Relaxed structures: amorphous Si68H32 at 2.102 g/cm³

A learned potential made each cell by melting and quenching, and DFT then relaxed it at 0 K.

A cell of the glass, at a fixed density (H42Si89), relaxed in r2SCAN+rVV10:
131
Lattice="12.6161 0 0 0 12.6161 0 0 0 12.6161" pbc="T T T"
Si 12.013 2.467 0.224
Si 4.678 0.202 0.255
H 1.425 9.563 0.279
Si 10.232 12.365 0.279
H 11.333 5.483 0.365
Si 10.937 8.576 0.546
H 4.159 9.163 0.609
H 3.385 6.946 0.747
Si 4.638 4.109 1.004
H 5.875 7.003 1.199
Si 0.261 9.641 1.199
H 2.031 0.788 1.334
Si 8.403 0.765 1.265
Si 8.343 3.059 1.51
Si 0.614 1.08 1.704
Si 6.952 10.043 1.717
Si 7.149 6.494 1.803
Si 11.916 11.725 1.809
H 3.519 4.157 1.999
Si 4.733 9.464 1.953
Si 10.55 3.028 2.096
Si 6.557 4.31 2.31
H 2.071 10.999 2.353
H 2.656 8.158 2.474
H 0.631 8.967 2.46
Si 4.519 0.239 2.582
H 4.876 8.179 2.672
Si 10.099 8.446 2.723
H 0.226 5.142 2.791
Si 8.226 11.702 2.796
H 5.934 0.019 2.986
H 0.635 1.838 2.987
Si 7.838 8.35 3.038
H 2.265 5.896 3.075
Si 3.364 10.933 3.078
Si 11.507 4.748 3.334
Si 10.332 10.701 3.286
H 2.605 2.703 3.402
Si 2.562 7.234 3.63
Si 3.908 2.116 3.801
H 7.693 12.146 4.111
Si 10.376 1.71 4.202
Si 5.381 3.858 4.216
Si 10.425 6.583 4.186
H 1.044 11.497 4.155
H 4.403 4.955 4.473
H 0.477 9.443 4.487
H 3.158 10.544 4.492
H 1.904 4.718 4.588
H 5.698 6.822 4.595
H 6.593 10.471 4.936
Si 4.413 7.425 5.039
H 4.646 8.904 5.041
H 6.041 12.338 4.993
H 0.894 1.051 5.144
Si 1.057 8.212 5.093
Si 11.713 3.389 5.235
Si 7.626 9.439 5.217
Si 0.527 12.24 5.325
Si 8.591 5.794 5.529
H 7.574 6.885 5.523
Si 9.794 10.431 5.562
Si 10.884 12.483 5.571
Si 7.117 3.924 5.707
Si 8.595 2.145 5.777
Si 1.26 4.066 5.751
H 2.757 0.298 5.929
Si 3.769 1.381 5.961
Si 11.854 7.078 5.953
H 1.874 8.688 6.254
Si 5.612 0.058 6.373
H 2.934 10.971 6.499
H 1.081 11.688 6.586
Si 11.175 9.072 6.885
Si 10.26 3.166 7.064
H 12.399 9.894 7.127
Si 2.613 2.929 7.2
Si 0.4 5.563 7.307
Si 4.046 7.142 7.35
Si 4.13 11.185 7.334
Si 7.553 0.76 7.435
Si 7.015 8.923 7.435
Si 11.323 1.154 7.469
Si 8.761 5.742 7.898
H 7.623 10.412 7.862
Si 6.895 4.39 7.992
Si 4.836 9.17 8.125
Si 0.739 2.012 8.248
H 1.684 9.985 8.428
Si 2.14 6.398 8.533
Si 5.091 5.607 8.787
Si 8.151 11.584 8.84
Si 8.282 7.751 8.906
H 4.859 1.053 9.032
Si 3.181 4.287 9.016
Si 10.317 4.482 9.039
Si 10.421 8.577 8.99
Si 7.365 2.4 9.076
Si 12.564 4.1 9.146
H 0.12 11.841 9.152
Si 3.831 12.586 9.199
Si 11.401 12.481 9.371
Si 10.062 10.685 9.811
Si 1.854 0.903 9.924
Si 1.799 9.653 9.88
Si 11.432 6.749 10.021
Si 9.321 2.825 10.342
Si 0.989 7.53 10.276
Si 4.061 9.139 10.319
Si 5.09 7.035 10.729
Si 6.843 11.458 10.728
Si 2.502 2.941 10.842
Si 7.29 7.674 11.026
Si 4.589 11.316 11.009
Si 6.308 2.574 11.108
Si 1.303 11.607 11.148
Si 10.86 1.225 11.207
Si 0.559 4.015 11.494
H 2.827 5.423 11.637
H 1.563 7.237 11.618
H 12.508 11.508 11.631
Si 8.049 3.868 11.98
Si 7.533 9.732 12.094
Si 9.735 10.261 12.07
Si 6.887 0.601 12.196
Si 4.259 2.377 12.154
H 0.83 5.292 12.194
Si 10.624 6.533 12.194
Si 3.968 5.96 12.416
Si 8.344 6.143 12.394
H 2.141 11.58 12.38

A cell of the glass, at a fixed density (H42Si89), relaxed in r2SCAN+rVV10:
131
Lattice="12.6161 0 0 0 12.6161 0 0 0 12.6161" pbc="T T T"
H 5.977 0.095 0.031
Si 10.037 4.534 0.119
Si 6.692 7.148 0.145
Si 12.533 0.552 0.175
Si 3.122 7.914 0.382
Si 8.25 8.821 0.432
H 0.019 11.7 0.43
Si 4.752 0.601 0.722
Si 3.805 5.67 0.69
Si 4.75 9.587 0.741
Si 3.313 11.422 0.743
Si 0.618 3.959 1.046
Si 11.787 5.886 0.969
Si 9.311 2.532 1.063
Si 7.05 3.217 1.236
Si 10.01 7.636 1.221
H 0.572 9.617 1.215
Si 8.053 11.876 1.478
Si 1.416 8.563 1.853
H 10.844 8.67 1.911
H 9.439 11.463 1.861
Si 0.056 1.959 2.03
Si 5.549 6.349 2.01
Si 2.553 4.424 2.142
Si 6.687 9.975 2.065
Si 5.57 1.876 2.469
Si 2.21 11.947 2.653
Si 8.698 6.467 2.79
Si 10.595 2.226 2.938
Si 7.07 4.821 2.89
Si 0.041 6.999 2.89
H 0.909 11.243 2.853
H 10.367 10.387 3.09
Si 7.189 0.47 3.36
Si 1.767 1.4 3.486
Si 3.629 2.83 3.458
Si 7.788 8.464 3.487
H 10.287 0.895 3.566
Si 4.521 7.686 3.635
Si 2.65 9.052 3.773
Si 1.47 5.484 3.913
Si 5.995 11.213 3.993
Si 9.78 9.524 4.14
Si 3.695 11.061 4.16
H 11.982 10.858 4.429
Si 11.274 7.782 4.61
Si 10.672 3.779 4.668
Si 9.867 5.966 4.678
Si 3.378 6.206 4.941
Si 6.172 8.242 5.15
Si 8.621 0.438 5.237
H 4.802 1.711 5.222
Si 6.542 4.347 5.172
Si 4.235 4.123 5.328
Si 0.237 4.111 5.368
Si 1.207 0.494 5.563
Si 0.062 11.062 5.731
Si 1.518 9.103 5.858
Si 9.095 10.829 5.923
Si 6.777 10.279 5.988
Si 3.139 12.043 6.15
Si 9.569 2.373 6.174
H 3.182 6.967 6.197
Si 6.565 6.372 6.334
Si 4.808 0.909 6.479
Si 8.806 6.677 6.604
Si 12.418 7.748 6.638
Si 0.599 2.31 6.8
Si 7.019 0.774 6.889
Si 7.472 3.052 6.913
H 9.2 8.107 6.857
H 2.601 9.202 6.88
H 5.981 10.815 7.126
Si 0.006 5.514 7.199
H 2.795 11.213 7.311
Si 10.966 10.897 7.394
Si 3.834 4.242 7.645
Si 11.15 2.199 7.823
H 1.531 2.767 7.861
H 2.585 7.017 7.95
H 7.395 0.111 8.172
Si 2.055 5.643 8.216
Si 4.083 2.051 8.327
Si 5.553 5.684 8.266
H 10.908 12.053 8.323
H 4.092 11.426 8.448
Si 9.069 5.41 8.475
Si 11.839 9.031 8.509
H 2.774 1.413 8.634
Si 11.08 4.381 8.551
H 5.977 8.851 8.563
Si 7.159 4.183 8.935
H 7.835 10.378 8.854
H 11.03 1.264 8.965
H 1.918 10.794 9.031
H 5.132 6.696 9.271
Si 6.544 9.919 9.431
H 8.331 1.779 9.569
H 7.699 7.78 9.624
Si 4.864 11.499 9.701
Si 1.115 9.78 9.768
H 1.348 0.695 9.92
H 4.005 8.398 9.986
Si 5.219 1.145 10.095
Si 8.863 6.994 10.11
H 3.978 4.682 10.297
Si 1.638 6.232 10.397
Si 10.786 8.228 10.432
Si 7.393 1.65 10.724
Si 2.714 8.251 10.716
H 3.95 10.947 10.729
H 10.482 1.954 10.846
Si 11.392 4.491 10.803
H 6.798 9.351 10.763
H 0.473 10.484 10.919
H 8.408 11.349 10.903
Si 1.526 1.368 11.238
H 1.867 4.748 11.168
H 10.727 9.428 11.321
Si 0.747 3.527 11.432
Si 12.195 6.609 11.368
Si 6.84 3.787 11.453
Si 4.521 4.177 11.6
H 5.758 7.326 11.605
Si 3.765 1.941 11.752
Si 8.194 5.642 11.877
H 8.489 9.717 11.896
Si 8.421 12.495 11.858
H 5.351 9.787 12.013
Si 10.348 1.114 12.073
H 2.456 11.412 12.136

A cell of the glass, at a fixed density (H42Si89), relaxed in r2SCAN+rVV10:
131
Lattice="12.6161 0 0 0 12.6161 0 0 0 12.6161" pbc="T T T"
H 0.966 1.86 0.095
H 10.24 11.244 0.241
Si 11.021 7.665 0.408
Si 6.9 8.325 0.445
Si 6.968 10.605 0.467
H 9.673 3.448 0.636
H 4.084 9.662 0.626
Si 6.771 4.518 0.781
Si 4.617 5.5 0.775
Si 9.313 2.047 0.977
Si 1.764 7.264 1.22
H 10.563 1.315 1.31
Si 5.775 2.473 1.334
Si 8.883 7.532 1.294
Si 2.837 0.313 1.353
H 12.105 2.966 1.518
Si 11.779 4.356 1.888
Si 5.295 7.397 1.87
Si 0.727 10.522 1.927
H 10.442 11.325 2.042
H 12.608 1.303 2.059
Si 12.491 8.373 2.069
Si 8.208 5.59 2.397
H 12.485 11.639 2.39
Si 7.619 1.917 2.536
Si 4.356 3.889 2.595
Si 1.124 5.436 2.553
Si 3.324 8.283 2.606
Si 6.36 10.855 2.732
Si 1.274 1.338 2.802
H 9.483 8.247 2.814
Si 4.299 12.008 3.017
Si 2.634 10.377 3.244
Si 2.156 3.495 3.322
Si 10.076 12.01 3.292
H 10.846 0.65 3.491
Si 10.104 4.584 3.452
Si 7.836 12.474 3.458
H 7.658 2.904 3.648
Si 6.543 6.702 3.647
H 4.506 2.254 3.918
H 9.781 3.26 4.05
Si 0.157 7.125 4.02
Si 6.871 8.983 4.188
Si 9.168 8.696 4.341
Si 5.431 4.831 4.434
Si 2.417 7.121 4.413
H 2.149 10.184 4.63
Si 4.423 1.026 4.78
Si 0.852 0.428 4.915
Si 10.3 10.572 5.05
H 0.896 11.569 5.043
Si 11.227 5.809 5.12
H 8.303 5.969 5.217
H 11.681 10.365 5.537
Si 8.006 0.581 5.631
H 9.093 1.597 5.594
Si 3.585 5.532 5.612
H 2.937 8.484 5.597
H 11.117 2.369 5.745
Si 2.106 3.719 5.743
H 8.171 3.73 5.677
Si 9.304 6.909 5.81
H 5.674 11.251 5.821
Si 2.544 1.433 6.095
Si 6.731 3.814 6.059
Si 6.612 10.141 6.194
H 3.635 10.731 6.247
Si 11.789 1.168 6.293
H 12.23 8.447 6.314
Si 6.067 1.562 6.353
Si 0.116 4.729 6.564
Si 8.645 11.226 6.561
H 10.791 0.131 6.667
Si 2.88 9.544 6.721
H 1.462 9.901 6.917
H 1.717 7.354 7.224
H 10.157 9.136 7.355
H 12.503 1.501 7.564
Si 11.611 8.92 7.579
Si 4.409 6.157 7.706
Si 6.596 5.341 7.825
Si 8.499 6.725 7.977
H 12.188 10.234 7.967
H 10.49 2.731 8.073
Si 1.148 6.246 8.064
Si 2.918 0.622 8.257
Si 11.475 3.832 8.281
Si 6.014 9.545 8.345
H 2.579 11.774 8.287
Si 5.201 0.943 8.437
Si 2.79 4.587 8.414
Si 4.009 8.374 8.376
Si 8.615 11.833 8.76
H 9.284 0.535 8.911
H 8.373 3.147 8.952
Si 10.291 5.685 9.057
Si 11.955 7.288 9.154
Si 6.294 11.682 9.302
Si 7.824 8.468 9.359
Si 7.191 3.877 9.512
H 0.315 11.346 9.715
H 10.681 9.801 9.964
Si 1.795 1.49 10.114
Si 5.41 2.581 10.084
Si 0.295 3.286 10.074
Si 9.255 10.155 10.15
Si 3.918 4.392 10.414
H 8.826 1.589 10.559
Si 3.427 8.279 10.602
Si 0.488 12.312 10.835
H 10.052 3.26 10.864
Si 6.948 7.169 11.043
H 12.017 2.702 11.127
Si 9.964 4.717 11.124
Si 4.794 6.461 11.097
H 12.427 9.871 11.073
Si 12.182 8.416 11.171
H 11.75 0.09 11.327
Si 1.006 5.088 11.441
Si 7.768 5.063 11.419
Si 1.561 7.328 11.513
Si 5.519 11.625 11.551
Si 8.303 0.98 11.804
Si 3.652 10.223 11.918
Si 5.945 1.284 11.953
Si 8.945 11.344 12.135
Si 2.433 1.942 12.356
Si 2.863 4.18 12.473
Si 11.578 5.463 12.552
Si 1.711 11.327 12.601

A cell of the glass, at a fixed density (H42Si89), relaxed in r2SCAN+rVV10:
131
Lattice="12.6161 0 0 0 12.6161 0 0 0 12.6161" pbc="T T T"
Si 0.173 4.565 0.127
Si 10.491 9.152 0.105
Si 5.644 4.404 0.198
Si 6.202 0.507 0.314
Si 12.084 7.501 0.329
Si 3.623 3.325 0.559
H 9.34 8.528 0.848
Si 0.753 1.129 1.132
Si 10.964 5.592 1.207
Si 3.092 6.839 1.208
Si 3.1 1.196 1.395
Si 2.078 4.773 1.45
Si 7.146 9.07 1.443
Si 7.377 5.183 1.547
Si 1.323 8.294 1.471
Si 0.886 11.427 1.492
Si 11.321 10.669 1.592
Si 4.907 9.659 1.881
Si 9.937 12.428 1.892
Si 8.448 3.221 2.159
Si 8.121 11.059 2.384
Si 6.491 0.061 2.558
Si 10.623 3.662 2.806
Si 7.024 7.091 2.788
Si 4.674 7.529 2.832
Si 12.298 2.104 2.992
H 4.796 3.874 3.034
Si 4.848 11.339 3.501
Si 3.271 0.384 3.576
Si 10.709 5.766 3.565
Si 7.224 1.978 3.659
Si 0.616 8.407 3.663
Si 11.286 9.67 3.688
Si 1.963 4.918 3.758
Si 1.468 11.576 3.816
Si 10.699 0.69 3.915
H 0.587 2.521 4.093
H 3.158 5.731 4.141
Si 5.417 3.345 4.281
Si 0.195 6.285 4.392
Si 8.745 6.768 4.401
H 2.108 3.66 4.523
Si 7.925 10.46 4.637
Si 11.969 11.586 4.845
Si 4.14 8.331 4.93
Si 2.168 9.59 4.873
Si 9.54 8.862 4.971
H 5.875 4.518 5.082
Si 8.895 1.476 5.173
Si 4.062 1.751 5.302
Si 5.731 10.059 5.439
H 5.115 0.961 6.019
H 9.853 4.371 5.985
H 9.255 2.566 6.11
Si 8.461 12.105 6.199
Si 9.057 5.575 6.396
H 1.481 0.531 6.527
H 1.269 2.924 6.466
H 7.777 7.635 6.631
Si 2.214 1.813 6.726
Si 0.113 6.184 6.687
Si 3.71 6.868 6.725
H 0.36 4.737 6.927
H 9.726 11.726 6.873
H 3.539 11.924 6.872
H 4.516 3.608 6.998
Si 11.945 10.668 6.99
Si 1.402 9.679 7.075
Si 10.298 9.042 7.176
H 7.41 12.214 7.228
H 7.014 3.401 7.253
Si 7.063 8.789 7.275
Si 4.768 11.195 7.286
H 11.263 1.61 7.648
Si 10.689 6.767 7.584
Si 4.146 4.804 7.805
Si 1.721 7.481 7.785
H 2.224 10.653 7.819
Si 7.658 4.561 7.942
H 5.676 12.219 7.853
H 2.689 1.89 8.126
H 11.755 11.683 8.066
H 9.006 0.921 8.203
Si 5.264 7.741 8.19
Si 10.231 1.579 8.727
H 1.254 3.927 8.712
Si 8.677 9.66 8.731
H 0.947 0.532 8.927
H 6.837 1.208 8.891
H 12.139 4.471 8.867
H 8.46 11.116 8.888
H 5.391 3.11 8.984
Si 4.379 9.674 9.045
Si 5.902 5.695 9.073
H 3.226 0.042 9.307
Si 9.428 3.72 9.257
Si 2.477 4.452 9.374
Si 11.098 5.372 9.447
H 2.98 9.625 9.554
Si 5.842 1.913 9.737
H 8.267 6.454 9.651
H 0.757 10.833 9.66
H 11.432 8.662 9.859
Si 1.921 6.658 10.003
Si 0.56 12.248 10.044
H 10.223 11.455 10.18
H 7.894 12.58 10.332
Si 3.856 0.869 10.372
Si 10.941 0.121 10.468
H 8.669 3.379 10.496
Si 10.073 8.853 10.468
H 12.211 2.197 10.742
Si 8.782 7.001 10.943
Si 5.678 9.85 10.912
H 6.404 11.146 10.889
Si 2.729 2.833 11.043
Si 12.557 6.205 11.099
H 1.444 12.549 11.2
Si 5.499 6.216 11.338
Si 3.531 7.42 11.579
Si 8.063 12.308 11.786
Si 0.548 2.468 11.861
Si 6.611 2.542 11.851
Si 6.921 8.102 11.856
H 8.412 10.863 11.948
Si 9.958 0.915 12.436
Si 3.875 9.921 12.443
Si 1.458 9.959 12.422
Si 4.083 12.358 12.404
Si 8.804 2.943 12.472
Si 9.058 5.299 12.547

A cell of the glass, at a fixed density (H42Si90), relaxed in r2SCAN+rVV10:
132
Lattice="12.6624 0 0 0 12.6624 0 0 0 12.6624" pbc="T T T"
Si 10.757 9.607 0.234
Si 3.591 11.202 0.233
Si 0.795 1.628 0.265
Si 2.803 5.314 0.301
H 7.327 10.334 0.392
H 4.301 1.853 0.487
Si 1.33 11.806 0.552
Si 9.488 0.983 0.672
Si 6.628 6.163 0.836
H 5.299 3.431 1.107
H 9.867 6.515 1.135
H 5.346 9.015 1.223
H 11.334 8.817 1.364
H 11.633 2.876 1.453
H 8.595 8.529 1.537
Si 10.079 11.537 1.53
Si 8.589 7.039 1.695
Si 1.251 8.167 1.707
Si 6.405 4.06 1.859
Si 5.233 7.711 1.935
Si 11.641 4.292 1.993
Si 8.193 2.449 2.143
H 0.085 7.3 2.054
Si 1.084 10.394 2.384
Si 4.425 11.675 2.411
H 4.438 2.311 2.453
Si 1.344 1.735 2.573
Si 2.999 5.136 2.657
Si 3.117 7.413 2.84
H 6.615 9.58 2.804
Si 3.58 1.18 2.892
Si 11.794 11.336 3.082
Si 1 4.002 3.224
Si 9.862 3.569 3.323
Si 6.443 10.932 3.414
Si 8.695 11.524 3.373
H 10.905 8.29 3.571
Si 5.162 4.991 3.659
Si 7.465 0.959 3.839
Si 2.911 10.61 3.809
Si 12.529 0.629 4.039
Si 8.3 6.743 3.968
Si 6.066 7.205 4.036
H 0.654 7.441 4.055
H 11.255 10.513 4.208
Si 10.659 1.835 4.638
Si 9.978 8.136 4.737
Si 3.334 8.591 4.818
Si 8.63 4.667 4.921
Si 3.501 1.288 5.186
Si 1.185 7.999 5.335
Si 9.028 0.355 5.398
Si 9.193 10.339 5.391
Si 5.838 1.223 5.486
Si 0.492 4.072 5.507
H 0.283 9.159 5.586
Si 6.751 10.383 5.695
Si 2.633 11.838 5.718
Si 7.088 3.171 5.932
Si 5.362 4.669 5.936
Si 5.4 8.449 5.897
Si 0.384 12.268 6.091
Si 2.079 2.659 6.445
Si 11.183 3.202 6.454
H 5.902 5.93 6.538
Si 0.53 6.154 6.507
Si 11.036 6.997 6.507
H 8.456 7.664 6.719
Si 11.155 10.916 6.795
Si 9.797 5.023 6.921
Si 6.05 12.143 7.056
H 7.809 2.849 7.199
Si 3.564 4.201 7.239
H 1.808 9.424 7.311
Si 3.852 11.541 7.662
Si 0.892 1.12 7.818
H 5.52 1.871 7.763
H 3.073 5.475 7.826
Si 11.506 8.867 7.899
H 0.821 6 7.958
Si 8.119 7.607 8.181
Si 5.837 8.049 8.176
H 3.864 10.136 8.152
H 6.943 12.363 8.228
Si 11.447 1.949 8.373
H 8.976 12.447 8.409
Si 10.462 12.484 8.386
Si 4.875 2.922 8.607
Si 1.085 9.034 8.555
H 7.91 1.704 8.766
H 5.687 9.38 8.829
Si 8.542 5.398 8.872
H 0.8 3.672 9.048
H 1.736 7.774 9.017
Si 2.413 12.641 9.191
Si 9.682 8.95 9.312
Si 6.393 4.486 9.501
H 9.177 10.339 9.473
Si 5.162 6.459 9.721
H 2.578 4.985 9.893
H 12.605 6.316 10.023
H 4.851 11.834 10.023
Si 3.351 1.955 10.111
Si 1.816 3.74 10.136
H 3.728 6.399 10.086
Si 8.361 1.847 10.177
Si 1.578 10.583 10.22
Si 10.482 2.945 10.311
H 7.224 9.982 10.627
H 4.32 9.047 10.654
Si 10.953 12.238 10.686
H 7.864 7.311 10.895
Si 9.865 5.223 10.963
Si 6.743 3.075 11.297
Si 12.521 7.06 11.333
Si 10.296 7.914 11.293
Si 8.754 12.582 11.407
Si 6.478 7.201 11.452
Si 3.148 9.375 11.509
Si 5.154 12.117 11.461
Si 12.447 10.808 11.72
Si 7.147 10.977 11.722
Si 4.904 1.725 11.8
H 8.754 4.88 11.905
H 6.133 8.562 11.914
H 1.903 1.27 11.956
Si 11.315 1.536 11.961
H 4.033 4.935 12.191
Si 1.035 3.932 12.277
Si 1.963 7.505 12.271
H 7.434 3.532 12.53
Si 11.774 5.203 12.506

A cell of the glass, at a fixed density (H42Si89), relaxed in r2SCAN+rVV10:
131
Lattice="12.6161 0 0 0 12.6161 0 0 0 12.6161" pbc="T T T"
H 11.653 12.6 0.006
H 7.305 11.719 0.118
H 10.361 3.427 0.173
Si 4.44 9.486 0.225
Si 8.903 6.228 0.267
Si 6.642 8.718 0.398
Si 1.068 2.996 0.642
Si 0.502 5.266 0.712
Si 11.976 11.436 0.883
Si 4.033 5.626 1.031
H 3.613 4.201 1.096
H 6.615 4.387 1.119
Si 2.115 6.942 1.107
Si 7.273 1.505 1.221
Si 7.621 10.698 1.154
Si 9.84 4.18 1.351
Si 5.119 0.708 1.578
H 8.292 0.575 1.774
Si 7.647 3.635 1.896
Si 7.451 7.089 1.886
Si 9.86 10.969 1.99
Si 11.509 7.883 2.079
Si 11.509 5.55 2.368
Si 4.078 9.962 2.451
H 11.91 2.333 2.564
Si 5.861 11.392 2.579
Si 1.471 1.9 2.678
Si 5.499 6.147 2.722
Si 0.614 12.265 2.708
Si 1.121 8.323 2.763
Si 10.469 2.309 2.976
Si 3.737 1.806 3.068
H 4.193 3.21 3.243
Si 2.008 10.507 3.301
H 7.506 3.876 3.351
H 3.017 5.335 3.361
Si 9.9 0.135 3.527
Si 10.224 9.209 3.452
Si 4.799 8.114 3.719
Si 8.425 7.924 3.86
H 9.312 5.188 4.195
Si 12.044 4.822 4.517
Si 1.19 3.25 4.614
Si 11.872 12.066 4.635
Si 5.797 4.918 4.683
Si 6.055 12.235 4.69
H 5.648 3.446 4.808
Si 2.493 5.185 4.766
Si 1.403 7.308 4.838
Si 3.971 0.588 5.048
Si 8.119 0.578 4.977
H 7.897 2.048 5.002
H 7.232 5.2 4.968
Si 10.47 3.222 5.086
Si 6.626 8.527 5.092
Si 9.239 6.236 5.254
Si 11.267 9.921 5.389
Si 2.516 11.332 5.484
H 9.101 3.544 5.563
Si 3.471 7.919 5.576
Si 6.074 10.458 6.087
Si 11.387 6.315 6.198
H 3.926 1.448 6.268
Si 4.446 5.929 6.287
Si 0.003 8.279 6.414
Si 0.627 12.371 6.519
Si 1.012 2.015 6.608
Si 3.908 9.888 6.7
Si 11.489 2.687 7.075
Si 6.333 7.385 7.133
Si 8.745 12.519 7.104
H 7.418 4.346 7.209
Si 7.986 5.725 7.161
H 6.997 10.574 7.248
Si 10.045 10.499 7.318
H 4.115 5.069 7.441
H 2.17 6.029 7.444
H 5.572 12.599 7.454
H 2.026 2.473 7.598
H 4.837 2.544 7.844
Si 11.906 4.809 7.904
Si 9.739 1.719 8.196
Si 6.775 0.085 8.321
H 1.925 12.478 8.279
H 8.705 2.766 8.446
Si 11.832 11.681 8.356
Si 1.426 5.376 8.549
Si 0.954 8.734 8.568
Si 9.359 8.657 8.83
H 6.749 1.456 8.886
Si 3.139 9.735 8.865
H 4.096 0.21 9.025
Si 7.042 8.905 8.964
Si 4.699 3.305 9.107
H 5.496 4.56 9.058
Si 9.145 6.3 9.083
H 3.737 6.816 9.344
Si 2.896 12.004 9.339
Si 10.641 0.437 9.819
Si 2.54 3.781 9.758
Si 10.819 4.955 9.918
Si 6.963 11.049 9.938
H 1.75 2.536 9.981
Si 12.404 10.126 9.958
Si 1.066 7.041 10.111
Si 4.045 8.018 10.201
H 10.249 3.659 10.387
H 7.87 0.679 10.838
H 7.042 4.629 10.764
Si 10.34 9.433 10.806
H 11.466 1.129 10.853
Si 7.67 5.97 10.878
Si 6.312 7.834 10.871
Si 9.2 11.475 10.852
Si 5.271 2.333 11.112
H 2.737 4.441 11.084
H 8.488 2.945 11.242
Si 5.064 11.062 11.275
H 1.011 0.828 11.474
Si 12.005 6.202 11.472
Si 2.101 12.435 11.465
Si 7.491 1.9 11.578
Si 2.346 8.349 11.876
Si 0.992 10.415 11.955
Si 4.251 0.451 12.071
H 4.912 3.417 12.075
H 9.272 12.084 12.206
H 4.696 5.843 12.322
H 2.28 2.726 12.447
Si 10.628 7.802 12.483
H 12.51 2.358 12.596
